Relaxed structures from a DFT study of BuSH adsorbed on bare RuO2(110)

They can include metastable forms and reference structures, such as a clean host or a free molecule. Learned potentials proposed many of the starting structures, and made any amorphous part.

A slab (C4H10O72Ru36S, net moment 10.3 μB), relaxed in r2SCAN+rVV10 with the first 36 atoms held:
123
Lattice="11.253 0 0 -4.1649 10.4539 0 0 0 30" pbc="T T F"
O 0 0 5
O 8.683 1.742 5
O 6.114 3.484 5
O 3.544 5.227 5
O 0.975 6.969 5
O -1.594 8.711 5
O 2.367 0.725 6.229
Ru 4.341 0.871 6.229
Ru 9.967 0.871 6.229
O 6.316 1.017 6.229
O -0.202 2.467 6.229
Ru 1.772 2.613 6.229
Ru 7.398 2.613 6.229
O 3.747 2.759 6.229
O 8.481 4.21 6.229
Ru -0.797 4.356 6.229
Ru 4.829 4.356 6.229
O 1.177 4.501 6.229
O 5.911 5.952 6.229
Ru 2.26 6.098 6.229
Ru 7.886 6.098 6.229
O -1.392 6.244 6.229
O 3.342 7.694 6.229
Ru -0.31 7.84 6.229
Ru 5.316 7.84 6.229
O 7.29 7.986 6.229
O 0.773 9.436 6.229
Ru -2.879 9.582 6.229
Ru 2.747 9.582 6.229
O 4.721 9.728 6.229
O 0 0 7.457
O 8.683 1.742 7.457
O 6.114 3.484 7.457
O 3.544 5.227 7.457
O 0.975 6.969 7.457
O -1.594 8.711 7.457
O 4.34 0.867 8.1
O 1.77 2.609 8.103
O -0.798 4.352 8.105
O 7.885 6.095 8.107
O 5.311 7.838 8.103
O 2.744 9.579 8.101
Ru 3.055 1.739 9.322
Ru 0.477 3.489 9.334
Ru -2.074 5.218 9.334
Ru 6.6 6.966 9.326
Ru 4.029 8.71 9.327
Ru 1.459 10.451 9.326
O 1.972 0.143 9.38
O 6.707 1.592 9.376
Ru 8.681 1.737 9.416
O -0.598 1.886 9.381
O 4.137 3.335 9.374
Ru 6.111 3.48 9.413
O 8.088 3.626 9.383
O 1.567 5.079 9.374
Ru 3.541 5.223 9.413
O 5.516 5.369 9.382
O -0.999 6.82 9.376
Ru 0.974 6.966 9.416
O 2.948 7.112 9.381
O 7.681 8.564 9.374
Ru -1.597 8.708 9.413
O 0.378 8.854 9.383
O 5.112 10.304 9.373
Ru 7.086 10.452 9.414
O 4.34 0.868 10.569
O 1.769 2.613 10.557
O -0.789 4.347 10.581
O 7.89 6.104 10.55
O 5.31 7.847 10.569
O 2.745 9.581 10.568
O 8.676 1.717 11.343
O 6.097 3.459 11.339
O 3.528 5.212 11.342
O 0.978 6.96 11.344
O -1.598 8.712 11.339
O 7.079 10.446 11.343
Ru 4.337 0.86 12.42
Ru 1.77 2.601 12.407
Ru 7.879 6.082 12.411
Ru 5.311 7.831 12.427
Ru 2.741 9.575 12.419
O 8.477 4.208 12.524
Ru -0.811 4.344 12.509
O 5.907 5.956 12.523
O -1.413 6.228 12.549
O 2.373 0.732 12.619
O 6.301 0.989 12.641
O -0.183 2.465 12.594
Ru 7.398 2.609 12.643
O 3.73 2.73 12.635
Ru 4.825 4.35 12.649
O 1.177 4.465 12.617
O 3.344 7.706 12.616
Ru -0.322 7.827 12.64
O 7.272 7.96 12.572
O 0.779 9.441 12.622
O 4.699 9.705 12.637
Ru 9.969 0.866 12.664
Ru 2.258 6.083 12.661
Ru -2.892 9.57 12.655
O 8.701 1.773 13.779
O 6.13 3.51 13.774
O 3.559 5.235 13.781
O 0.955 6.944 13.783
O -1.613 8.689 13.772
O 7.082 10.436 13.785
H 7.443 5.502 14.279
H 5.348 6.987 14.744
H -2.619 6.8 14.82
S -0.772 4.422 14.951
H -0.21 5.657 15
C 8.017 5.947 15.123
H 6.517 8.313 15.11
C 5.98 7.454 15.518
H 8.312 3.863 15.65
C 8.855 4.809 15.701
C 6.935 6.413 16.103
H 5.293 7.821 16.281
H 6.365 5.543 16.442
H 9.083 5.01 16.75
H 7.431 6.835 16.983

A slab (C4H10O72Ru36S, net moment 10.3 μB), relaxed in r2SCAN+rVV10 with the first 36 atoms held:
123
Lattice="11.253 0 0 -4.1649 10.4539 0 0 0 30" pbc="T T F"
O 0 0 5
O 8.683 1.742 5
O 6.114 3.484 5
O 3.544 5.227 5
O 0.975 6.969 5
O -1.594 8.711 5
O 2.367 0.725 6.229
Ru 4.341 0.871 6.229
Ru 9.967 0.871 6.229
O 6.316 1.017 6.229
O -0.202 2.467 6.229
Ru 1.772 2.613 6.229
Ru 7.398 2.613 6.229
O 3.747 2.759 6.229
O 8.481 4.21 6.229
Ru -0.797 4.356 6.229
Ru 4.829 4.356 6.229
O 1.177 4.501 6.229
O 5.911 5.952 6.229
Ru 2.26 6.098 6.229
Ru 7.886 6.098 6.229
O -1.392 6.244 6.229
O 3.342 7.694 6.229
Ru -0.31 7.84 6.229
Ru 5.316 7.84 6.229
O 7.29 7.986 6.229
O 0.773 9.436 6.229
Ru -2.879 9.582 6.229
Ru 2.747 9.582 6.229
O 4.721 9.728 6.229
O 0 0 7.457
O 8.683 1.742 7.457
O 6.114 3.484 7.457
O 3.544 5.227 7.457
O 0.975 6.969 7.457
O -1.594 8.711 7.457
O 4.343 0.874 8.101
O 1.774 2.615 8.1
O -0.798 4.358 8.104
O 7.889 6.1 8.105
O 5.319 7.841 8.106
O 2.746 9.586 8.102
Ru 5.627 0 9.327
Ru 3.058 1.744 9.326
Ru 0.488 3.487 9.321
Ru 9.161 5.236 9.336
Ru 6.613 6.962 9.335
Ru 4.032 8.713 9.324
Ru 0.002 0.002 9.413
O 1.976 0.148 9.377
O 6.711 1.596 9.38
Ru 8.685 1.745 9.414
O -0.594 1.89 9.374
O 4.14 3.34 9.382
Ru 6.116 3.484 9.415
O 8.088 3.633 9.375
O 1.571 5.083 9.379
Ru 3.545 5.229 9.414
O 5.521 5.371 9.378
O -1 6.826 9.382
Ru 0.975 6.971 9.415
O 2.948 7.117 9.375
O 7.687 8.566 9.383
Ru -1.592 8.714 9.417
O 0.381 8.859 9.376
O 5.115 10.31 9.38
O 5.311 7.834 10.546
O 4.342 0.871 10.566
O 1.773 2.615 10.568
O -0.799 4.359 10.557
O 7.891 6.091 10.588
O 2.74 9.583 10.571
O 0.013 0.019 11.338
O 8.689 1.756 11.341
O 6.121 3.483 11.341
O 3.539 5.229 11.34
O 0.979 6.977 11.345
O -1.577 8.721 11.345
Ru 4.346 0.874 12.417
Ru 1.778 2.619 12.418
Ru -0.791 4.36 12.407
Ru 5.324 7.849 12.401
Ru 2.752 9.59 12.428
Ru 7.882 6.103 12.52
O 7.283 7.987 12.533
O 4.718 9.724 12.537
O 2.385 0.747 12.63
O 6.305 1.008 12.62
O -0.185 2.492 12.629
O 3.743 2.744 12.616
O 8.51 4.222 12.605
Ru 4.835 4.363 12.639
O 1.169 4.49 12.615
O 5.909 5.978 12.572
O -1.385 6.223 12.609
O 3.362 7.719 12.602
O 0.786 9.462 12.632
Ru -2.881 9.586 12.642
Ru 9.969 0.876 12.653
Ru 7.411 2.621 12.662
Ru 2.264 6.107 12.659
Ru -0.303 7.84 12.664
O 8.682 1.728 13.782
O 6.135 3.516 13.774
O 3.548 5.229 13.772
O 0.99 6.981 13.788
O -1.61 8.695 13.782
O 7.077 10.443 13.77
H 5.724 8.173 14.409
H 3.64 9.592 14.679
S 7.908 6.155 14.967
H 5.609 5.655 15.131
H -2.859 7.415 15.079
H 3.596 7.09 15.286
C 5.612 7.803 15.45
C 6.214 6.418 15.621
C 3.498 9.207 15.7
C 4.143 7.837 15.866
H 2.429 9.164 15.911
H 6.197 8.55 15.997
H 3.953 9.962 16.345
H 6.271 6.168 16.682
H 4.071 7.527 16.914

A slab (C4H10O72Ru36S, net moment 10.3 μB), relaxed in r2SCAN+rVV10 with the first 36 atoms held:
123
Lattice="11.253 0 0 -4.1649 10.4539 0 0 0 30" pbc="T T F"
O 0 0 5
O 8.683 1.742 5
O 6.114 3.484 5
O 3.544 5.227 5
O 0.975 6.969 5
O -1.594 8.711 5
O 2.367 0.725 6.229
Ru 4.341 0.871 6.229
Ru 9.967 0.871 6.229
O 6.316 1.017 6.229
O -0.202 2.467 6.229
Ru 1.772 2.613 6.229
Ru 7.398 2.613 6.229
O 3.747 2.759 6.229
O 8.481 4.21 6.229
Ru -0.797 4.356 6.229
Ru 4.829 4.356 6.229
O 1.177 4.501 6.229
O 5.911 5.952 6.229
Ru 2.26 6.098 6.229
Ru 7.886 6.098 6.229
O -1.392 6.244 6.229
O 3.342 7.694 6.229
Ru -0.31 7.84 6.229
Ru 5.316 7.84 6.229
O 7.29 7.986 6.229
O 0.773 9.436 6.229
Ru -2.879 9.582 6.229
Ru 2.747 9.582 6.229
O 4.721 9.728 6.229
O 0 0 7.457
O 8.683 1.742 7.457
O 6.114 3.484 7.457
O 3.544 5.227 7.457
O 0.975 6.969 7.457
O -1.594 8.711 7.457
O 4.342 0.868 8.102
O 1.77 2.613 8.099
O -0.798 4.354 8.099
O 7.883 6.098 8.104
O 5.314 7.839 8.107
O 2.748 9.579 8.108
Ru 3.056 1.742 9.32
Ru 0.486 3.483 9.325
Ru 9.169 5.226 9.319
Ru 6.589 6.976 9.335
Ru 4.039 8.705 9.341
Ru 1.466 10.45 9.328
Ru 0 -0.001 9.416
O 1.975 0.145 9.378
O 6.709 1.596 9.377
Ru 8.683 1.741 9.415
O -0.596 1.887 9.381
O 4.139 3.337 9.375
Ru 6.113 3.484 9.413
O 8.087 3.629 9.378
O 1.569 5.079 9.378
Ru 3.543 5.224 9.416
O 5.516 5.372 9.381
O -1 6.822 9.375
Ru 0.974 6.967 9.414
O 2.949 7.113 9.384
O 7.682 8.566 9.376
Ru -1.596 8.71 9.413
O 0.38 8.855 9.38
O 5.115 10.307 9.379
O 4.338 0.874 10.555
O 1.771 2.613 10.565
O -0.798 4.355 10.566
O 7.885 6.098 10.553
O 5.32 7.844 10.585
O 2.754 9.587 10.57
O 8.681 1.743 11.342
O 6.11 3.48 11.341
O 3.54 5.212 11.343
O 0.965 6.957 11.34
O -1.601 8.705 11.34
O -4.164 10.45 11.343
Ru 4.331 0.872 12.405
Ru 1.768 2.612 12.415
Ru -0.798 4.35 12.417
Ru 7.892 6.09 12.402
Ru 2.738 9.578 12.437
Ru 5.317 7.838 12.513
O 0.769 9.454 12.546
O 2.371 0.742 12.621
Ru 9.961 0.86 12.646
O 6.288 1.004 12.58
O -0.192 2.478 12.619
O 3.728 2.741 12.626
O 8.492 4.221 12.619
O 1.163 4.481 12.631
O 5.939 5.949 12.581
Ru 2.26 6.103 12.644
O -1.403 6.221 12.629
O 3.347 7.703 12.554
O 7.297 7.955 12.586
O 4.702 9.715 12.597
Ru 7.39 2.608 12.658
Ru 4.835 4.351 12.656
Ru -0.312 7.843 12.655
Ru -2.881 9.569 12.658
O 8.672 1.733 13.778
O 6.11 3.474 13.782
O 3.558 5.245 13.778
O 0.987 6.994 13.775
O -1.585 8.717 13.781
O 7.076 10.425 13.775
H 2.473 8.914 14.44
H 7.228 0.174 14.7
H 4.716 0.036 14.851
S 5.426 7.626 14.948
H 4.32 6.87 15.125
C 2.582 9.757 15.159
H 5.333 9.956 15.345
C 1.194 10.124 15.659
C 4.96 9.108 15.92
H 0.683 9.259 16.086
C 3.492 9.263 16.281
H 5.42 0.458 16.412
H 3.099 8.335 16.71
H 5.562 9.028 16.826
H 3.453 10.011 17.081

A slab (C4H10O72Ru36S, net moment 9.6 μB), relaxed in r2SCAN+rVV10 with the first 36 atoms held:
123
Lattice="11.253 0 0 -4.1649 10.4539 0 0 0 30" pbc="T T F"
O 0 0 5
O 8.683 1.742 5
O 6.114 3.484 5
O 3.544 5.227 5
O 0.975 6.969 5
O -1.594 8.711 5
O 2.367 0.725 6.229
Ru 4.341 0.871 6.229
Ru 9.967 0.871 6.229
O 6.316 1.017 6.229
O -0.202 2.467 6.229
Ru 1.772 2.613 6.229
Ru 7.398 2.613 6.229
O 3.747 2.759 6.229
O 8.481 4.21 6.229
Ru -0.797 4.356 6.229
Ru 4.829 4.356 6.229
O 1.177 4.501 6.229
O 5.911 5.952 6.229
Ru 2.26 6.098 6.229
Ru 7.886 6.098 6.229
O -1.392 6.244 6.229
O 3.342 7.694 6.229
Ru -0.31 7.84 6.229
Ru 5.316 7.84 6.229
O 7.29 7.986 6.229
O 0.773 9.436 6.229
Ru -2.879 9.582 6.229
Ru 2.747 9.582 6.229
O 4.721 9.728 6.229
O 0 0 7.457
O 8.683 1.742 7.457
O 6.114 3.484 7.457
O 3.544 5.227 7.457
O 0.975 6.969 7.457
O -1.594 8.711 7.457
O 4.337 0.865 8.101
O 1.769 2.609 8.1
O -0.799 4.356 8.103
O 7.889 6.098 8.106
O 5.318 7.839 8.107
O 2.742 9.579 8.103
Ru 3.053 1.738 9.327
Ru 0.485 3.484 9.32
Ru 9.155 5.241 9.343
Ru 6.617 6.958 9.342
Ru 4.032 8.707 9.327
Ru 1.459 10.45 9.328
Ru 11.249 0 9.41
O 1.971 0.145 9.386
O 6.704 1.593 9.368
Ru 8.677 1.744 9.409
O -0.601 1.889 9.378
O 4.139 3.332 9.369
Ru 6.112 3.481 9.411
O 8.085 3.634 9.375
O 1.572 5.076 9.375
Ru 3.547 5.22 9.409
O 5.523 5.369 9.376
O -1 6.823 9.384
Ru 0.975 6.964 9.412
O 2.951 7.11 9.382
O 7.684 8.564 9.383
Ru -1.595 8.71 9.426
O 0.381 8.853 9.387
O 5.108 10.309 9.375
O 4.34 0.87 10.569
O 1.77 2.611 10.57
O -0.799 4.362 10.557
O 7.893 6.091 10.601
O 5.323 7.844 10.552
O 2.74 9.589 10.572
O 11.228 0.016 11.341
O 8.66 1.753 11.334
O 6.107 3.464 11.337
O 3.552 5.194 11.332
O 0.98 6.935 11.346
O -1.586 8.714 11.347
Ru 4.337 0.864 12.42
Ru 1.765 2.604 12.422
Ru -0.801 4.355 12.405
Ru 5.321 7.83 12.414
Ru 2.744 9.572 12.431
O 3.353 7.695 12.524
O 7.278 8 12.528
O 2.368 0.725 12.609
O 6.292 0.99 12.641
O -0.204 2.487 12.615
O 3.729 2.728 12.643
O 8.507 4.214 12.603
O 1.165 4.471 12.64
O 5.922 5.958 12.561
Ru 7.88 6.102 12.608
O -1.379 6.229 12.609
Ru -0.281 7.813 12.602
O 0.77 9.439 12.598
Ru -2.916 9.595 12.586
O 4.699 9.709 12.566
Ru 9.936 0.879 12.663
Ru 7.396 2.616 12.668
Ru 4.838 4.351 12.655
Ru 2.284 6.079 12.661
O 11.2 0.021 13.749
O 8.658 1.733 13.802
O 6.117 3.494 13.792
O 3.576 5.231 13.797
O 1.041 6.958 13.753
O -1.595 8.72 13.891
H 4.891 7.308 14.257
H -2.027 8.104 14.518
H 2.819 8.778 14.731
H 6.11 8.568 14.827
S 7.954 6.216 14.913
C 5.483 7.718 15.11
H 3.991 10.093 15.127
H 5.728 5.616 15.547
C 3.449 9.229 15.518
C 6.304 6.54 15.634
C 4.396 8.173 16.09
H 2.756 9.588 16.28
H 3.822 7.3 16.413
H 6.517 6.701 16.694
H 4.89 8.579 16.979

A slab (C4H10O72Ru36S, net moment 3.6 μB), relaxed in rev-vdW-DF2 with the first 36 atoms held:
123
Lattice="11.316 0 0 -4.1882 10.5124 0 0 0 30.168" pbc="T T F"
O 0 0 5.028
O 8.732 1.752 5.028
O 6.148 3.503 5.028
O 3.564 5.256 5.028
O 0.981 7.008 5.028
O -1.603 8.76 5.028
O 2.38 0.729 6.264
Ru 4.365 0.876 6.264
Ru 10.023 0.876 6.264
O 6.351 1.023 6.264
O -0.203 2.481 6.264
Ru 1.782 2.628 6.264
Ru 7.439 2.628 6.264
O 3.768 2.775 6.264
O 8.528 4.234 6.264
Ru -0.802 4.38 6.264
Ru 4.856 4.38 6.264
O 1.184 4.526 6.264
O 5.944 5.985 6.264
Ru 2.273 6.132 6.264
Ru 7.93 6.132 6.264
O -1.4 6.279 6.264
O 3.361 7.737 6.264
Ru -0.312 7.884 6.264
Ru 5.346 7.884 6.264
O 7.331 8.031 6.264
O 0.777 9.489 6.264
Ru -2.895 9.636 6.264
Ru 2.762 9.636 6.264
O 4.747 9.783 6.264
O 0 0 7.499
O 8.732 1.752 7.499
O 6.148 3.503 7.499
O 3.564 5.256 7.499
O 0.981 7.008 7.499
O -1.603 8.76 7.499
O 4.366 0.875 8.157
O 1.78 2.624 8.16
O -0.8 4.378 8.159
O 7.928 6.13 8.161
O 5.343 7.886 8.159
O 2.76 9.634 8.158
O 1.981 0.136 9.431
O 6.751 1.61 9.427
Ru 3.074 1.749 9.371
O -0.607 1.891 9.431
O 4.164 3.364 9.426
Ru 0.482 3.508 9.378
Ru 6.146 3.502 9.448
O 8.13 3.641 9.431
O 1.583 5.113 9.424
Ru -2.085 5.249 9.375
O 5.541 5.396 9.431
O -1 6.865 9.425
Ru 0.982 7.006 9.448
Ru 6.636 7.008 9.371
O 2.963 7.145 9.43
O 7.732 8.62 9.427
Ru 4.052 8.761 9.375
O 0.375 8.898 9.431
O 5.146 10.372 9.426
Ru 1.468 10.511 9.374
Ru 11.315 -0.001 9.452
Ru 8.731 1.749 9.464
Ru 3.562 5.254 9.465
Ru -1.604 8.758 9.462
O 4.365 0.871 10.605
O 1.781 2.629 10.593
O -0.799 4.367 10.611
O 7.935 6.141 10.584
O 5.337 7.891 10.606
O 2.763 9.64 10.601
O 8.732 1.732 11.397
O 6.137 3.488 11.378
O 3.555 5.245 11.401
O 0.987 6.999 11.378
O -1.61 8.764 11.396
O 7.121 10.511 11.385
Ru 4.363 0.863 12.482
Ru 1.782 2.622 12.467
Ru 7.931 6.121 12.465
Ru 5.344 7.872 12.491
Ru 2.762 9.633 12.475
O 2.387 0.747 12.627
O 6.331 0.999 12.644
O -0.177 2.489 12.626
O 3.753 2.742 12.638
O 8.525 4.24 12.567
Ru -0.816 4.37 12.567
O 1.174 4.494 12.63
O 5.954 5.991 12.557
O -1.41 6.26 12.569
O 3.363 7.758 12.626
O 7.313 8.003 12.592
O 0.796 9.491 12.623
O 4.731 9.752 12.649
Ru 10.037 0.866 12.703
Ru 7.416 2.644 12.689
Ru 4.873 4.364 12.691
Ru 2.247 6.139 12.701
Ru -0.294 7.857 12.681
Ru -2.911 9.63 12.689
O 3.577 5.269 13.748
O 8.745 1.785 13.757
O -1.606 8.742 13.756
O 7.122 10.492 13.839
O 6.17 3.538 13.874
O 0.944 6.964 13.9
H 7.552 5.574 14.334
H 5.453 7.104 14.764
H -2.589 6.908 14.886
S -0.729 4.493 14.991
H -0.128 5.737 14.989
C 8.118 6.04 15.188
H 6.606 8.433 15.217
C 6.064 7.548 15.582
H 8.422 3.966 15.779
C 8.975 4.918 15.778
C 7.012 6.489 16.157
H 5.343 7.882 16.342
H 6.433 5.605 16.473
H 9.239 5.158 16.82
H 7.494 6.898 17.062

A slab (C4H10O72Ru36S, net moment 7.9 μB), relaxed in vdW-DF2 with the first 36 atoms held:
123
Lattice="11.6063 0 0 -4.2956 10.7821 0 0 0 30.942" pbc="T T F"
O 0 0 5.157
O 8.956 1.797 5.157
O 6.306 3.593 5.157
O 3.655 5.391 5.157
O 1.006 7.188 5.157
O -1.644 8.985 5.157
O 2.441 0.748 6.425
Ru 4.477 0.898 6.425
Ru 10.28 0.898 6.425
O 6.514 1.049 6.425
O -0.208 2.545 6.425
Ru 1.828 2.695 6.425
Ru 7.63 2.695 6.425
O 3.865 2.846 6.425
O 8.747 4.342 6.425
Ru -0.822 4.493 6.425
Ru 4.981 4.493 6.425
O 1.214 4.642 6.425
O 6.097 6.139 6.425
Ru 2.331 6.29 6.425
Ru 8.134 6.29 6.425
O -1.436 6.44 6.425
O 3.447 7.936 6.425
Ru -0.32 8.086 6.425
Ru 5.483 8.086 6.425
O 7.519 8.237 6.425
O 0.797 9.732 6.425
Ru -2.969 9.883 6.425
Ru 2.833 9.883 6.425
O 4.869 10.034 6.425
O 0 0 7.691
O 8.956 1.797 7.691
O 6.306 3.593 7.691
O 3.655 5.391 7.691
O 1.006 7.188 7.691
O -1.644 8.985 7.691
O 4.478 0.897 8.367
O 1.827 2.695 8.37
O -0.821 4.491 8.371
O 8.135 6.288 8.369
O 5.48 8.087 8.367
O 2.832 9.883 8.368
Ru 5.802 0 9.621
Ru 3.153 1.796 9.615
Ru 0.493 3.601 9.628
Ru -2.136 5.383 9.625
Ru 6.808 7.188 9.612
Ru 4.156 8.986 9.618
Ru 0 0 9.7
O 2.033 0.146 9.672
O 6.923 1.65 9.674
Ru 8.956 1.795 9.702
O -0.618 1.944 9.674
O 4.272 3.447 9.669
Ru 6.305 3.593 9.7
O 8.341 3.738 9.675
O 1.621 5.245 9.672
Ru 3.655 5.39 9.7
O 5.688 5.537 9.671
O -1.026 7.04 9.673
Ru 1.006 7.187 9.702
O 3.039 7.333 9.674
O 7.927 8.839 9.668
Ru -1.646 8.985 9.7
O 0.388 9.13 9.676
O 5.277 10.635 9.671
O 4.479 0.898 10.889
O 1.827 2.697 10.876
O -0.817 4.487 10.902
O 8.133 6.294 10.866
O 5.48 8.09 10.882
O 2.832 9.884 10.886
O 8.957 1.786 11.681
O 6.297 3.586 11.679
O 3.653 5.385 11.681
O 1.01 7.184 11.683
O -1.648 8.988 11.68
O 7.31 10.779 11.681
Ru 4.479 0.894 12.808
Ru 1.831 2.689 12.79
Ru 8.134 6.284 12.782
Ru 5.481 8.085 12.802
Ru 2.832 9.881 12.804
O 8.75 4.356 12.919
Ru -0.829 4.488 12.903
O 6.107 6.16 12.931
O -1.457 6.426 12.93
O 7.5 8.211 12.949
O 2.456 0.769 12.974
Ru 10.288 0.899 13.037
O 6.502 1.023 12.981
O -0.179 2.554 12.961
Ru 7.632 2.698 13.019
O 3.848 2.819 12.981
Ru 4.982 4.493 13.034
O 1.216 4.607 12.976
Ru 2.334 6.282 13.034
O 3.46 7.959 12.972
Ru -0.327 8.081 13.019
O 0.812 9.749 12.973
Ru -2.975 9.878 13.036
O 4.85 10.01 12.983
O 8.977 1.828 14.16
O 6.318 3.611 14.163
O 3.671 5.402 14.165
O 0.99 7.165 14.165
O -1.654 8.975 14.16
O 7.306 10.767 14.167
H 8.003 5.879 14.872
S -0.72 4.498 15.436
H 5.858 7.268 15.441
H -0.201 5.745 15.572
H -2.496 6.939 15.786
C 8.457 6.067 15.864
H 8.665 3.898 16.064
H 7.001 8.434 16.149
C 9.235 4.805 16.268
C 6.404 7.542 16.353
C 7.28 6.361 16.823
H 6.663 5.462 16.922
H 5.657 7.793 17.108
H 9.472 4.832 17.334
H 7.691 6.582 17.815

A slab (C4H10O72Ru36S, net moment 3 μB), relaxed in rev-vdW-DF2 with the first 36 atoms held:
123
Lattice="11.316 0 0 -4.1882 10.5124 0 0 0 30.168" pbc="T T F"
O 0 0 5.028
O 8.732 1.752 5.028
O 6.148 3.503 5.028
O 3.564 5.256 5.028
O 0.981 7.008 5.028
O -1.603 8.76 5.028
O 2.38 0.729 6.264
Ru 4.365 0.876 6.264
Ru 10.023 0.876 6.264
O 6.351 1.023 6.264
O -0.203 2.481 6.264
Ru 1.782 2.628 6.264
Ru 7.439 2.628 6.264
O 3.768 2.775 6.264
O 8.528 4.234 6.264
Ru -0.802 4.38 6.264
Ru 4.856 4.38 6.264
O 1.184 4.526 6.264
O 5.944 5.985 6.264
Ru 2.273 6.132 6.264
Ru 7.93 6.132 6.264
O -1.4 6.279 6.264
O 3.361 7.737 6.264
Ru -0.312 7.884 6.264
Ru 5.346 7.884 6.264
O 7.331 8.031 6.264
O 0.777 9.489 6.264
Ru -2.895 9.636 6.264
Ru 2.762 9.636 6.264
O 4.747 9.783 6.264
O 0 0 7.499
O 8.732 1.752 7.499
O 6.148 3.503 7.499
O 3.564 5.256 7.499
O 0.981 7.008 7.499
O -1.603 8.76 7.499
O 4.362 0.871 8.159
O 1.78 2.625 8.158
O -0.805 4.376 8.161
O 7.933 6.131 8.164
O 5.346 7.883 8.162
O 2.759 9.636 8.16
O 1.98 0.136 9.434
O 6.747 1.612 9.424
Ru 3.07 1.75 9.376
Ru 8.728 1.753 9.448
O -0.606 1.888 9.431
O 4.167 3.36 9.423
Ru 0.488 3.502 9.372
O 8.124 3.646 9.431
O 1.581 5.114 9.425
Ru 3.564 5.252 9.442
Ru 9.209 5.267 9.389
O 5.548 5.392 9.428
O -1.002 6.867 9.429
Ru 6.652 6.997 9.383
O 2.959 7.146 9.429
O 7.734 8.615 9.427
Ru 4.054 8.759 9.372
O 0.377 8.897 9.434
O 5.146 10.372 9.426
Ru 1.468 10.511 9.376
Ru 6.146 3.501 9.462
Ru 0.978 7.005 9.46
Ru -1.603 8.757 9.454
Ru 7.128 10.508 9.456
O 4.365 0.877 10.604
O 1.778 2.62 10.607
O -0.806 4.386 10.594
O 7.936 6.124 10.639
O 5.355 7.891 10.584
O 2.751 9.639 10.607
O 11.301 0.005 11.396
O 8.713 1.757 11.379
O 6.144 3.485 11.394
O 3.564 5.231 11.369
O 0.98 6.985 11.403
O -1.597 8.749 11.392
Ru 4.363 0.868 12.478
Ru 1.775 2.61 12.485
Ru -0.807 4.377 12.467
Ru 5.348 7.87 12.466
Ru 2.758 9.619 12.495
O 2.394 0.725 12.623
O 6.332 0.986 12.647
O -0.204 2.501 12.626
O 3.74 2.745 12.642
O 8.552 4.242 12.619
O 1.169 4.488 12.64
O 5.938 5.994 12.59
Ru 7.915 6.13 12.649
O -1.402 6.249 12.645
O 3.371 7.737 12.552
O 7.319 8.021 12.571
O 0.776 9.502 12.621
O 4.725 9.752 12.589
Ru 9.991 0.877 12.684
Ru 7.448 2.619 12.695
Ru 4.826 4.394 12.691
Ru 2.306 6.098 12.688
Ru -0.3 7.863 12.671
Ru -2.914 9.631 12.654
O 11.301 0.003 13.744
O 6.143 3.514 13.736
O 1.019 7.014 13.735
O 8.717 1.725 13.843
O 3.576 5.273 13.894
O -1.602 8.765 14.01
H 4.942 7.373 14.303
H -2.061 8.105 14.591
H 2.882 8.888 14.747
H 6.165 8.64 14.91
S 7.982 6.21 14.962
C 5.529 7.782 15.177
H 4.047 10.194 15.235
H 5.741 5.676 15.642
C 3.492 9.31 15.581
C 6.342 6.597 15.705
C 4.419 8.226 16.144
H 2.765 9.639 16.337
H 3.827 7.344 16.436
H 6.578 6.769 16.768
H 4.9 8.612 17.06
